Relaxed crystal structures

K2TlAgF6 (Fm-3m), relaxed in r2SCAN:
{"group": "Fm-3m", "cell": {"a": 8.979}, "sites": [["K", "8c", 0.25, 0.25, 0.25], ["Tl", "4a", 0, 0, 0], ["Ag", "4b", 0.5, 0.5, 0.5], ["F", "24e", 0.2414, 0, 0]]}

K2CuScF6 (Fm-3m), relaxed in r2SCAN:
{"group": "Fm-3m", "cell": {"a": 8.387}, "sites": [["K", "8c", 0.25, 0.25, 0.25], ["Sc", "4a", 0, 0, 0], ["Cu", "4b", 0.5, 0.5, 0.5], ["F", "24e", 0.2394, 0, 0]]}

K2CaNiF6 (Fm-3m), relaxed in r2SCAN:
{"group": "Fm-3m", "cell": {"a": 8.396}, "sites": [["K", "8c", 0.25, 0.25, 0.25], ["Ni", "4a", 0, 0, 0], ["Ca", "4b", 0.5, 0.5, 0.5], ["F", "24e", 0.2377, 0, 0]]}

K2MnVF6 (Fm-3m), relaxed in r2SCAN:
{"group": "Fm-3m", "cell": {"a": 8.295}, "sites": [["K", "8c", 0.25, 0.25, 0.25], ["V", "4a", 0, 0, 0], ["Mn", "4b", 0.5, 0.5, 0.5], ["F", "24e", 0.2482, 0, 0]]}

K2MnCrF6 (I4/mmm), relaxed in r2SCAN:
{"group": "I4/mmm", "cell": {"a": 8.3, "c": 8.425}, "sites": [["K", "8f", 0.25, 0.25, 0.25], ["Mn", "2a", 0, 0, 0], ["Mn", "2b", 0, 0, 0.5], ["Cr", "4c", 0, 0.5, 0], ["F", "8i", 0.2457, 0, 0], ["F", "8j", 0.2423, 0.5, 0], ["F", "4e", 0, 0, 0.2573], ["F", "4d", 0, 0.5, 0.25]]}

K2CaZnF6 (Fm-3m), relaxed in r2SCAN:
{"group": "Fm-3m", "cell": {"a": 8.447}, "sites": [["K", "8c", 0.25, 0.25, 0.25], ["Zn", "4a", 0, 0, 0], ["Ca", "4b", 0.5, 0.5, 0.5], ["F", "24e", 0.2391, 0, 0]]}

K2CdZnF6 (Fm-3m), relaxed in PBEsol:
{"group": "Fm-3m", "cell": {"a": 8.428}, "sites": [["K", "8c", 0.25, 0.25, 0.25], ["Zn", "4a", 0, 0, 0], ["Cd", "4b", 0.5, 0.5, 0.5], ["F", "24e", 0.2393, 0, 0]]}
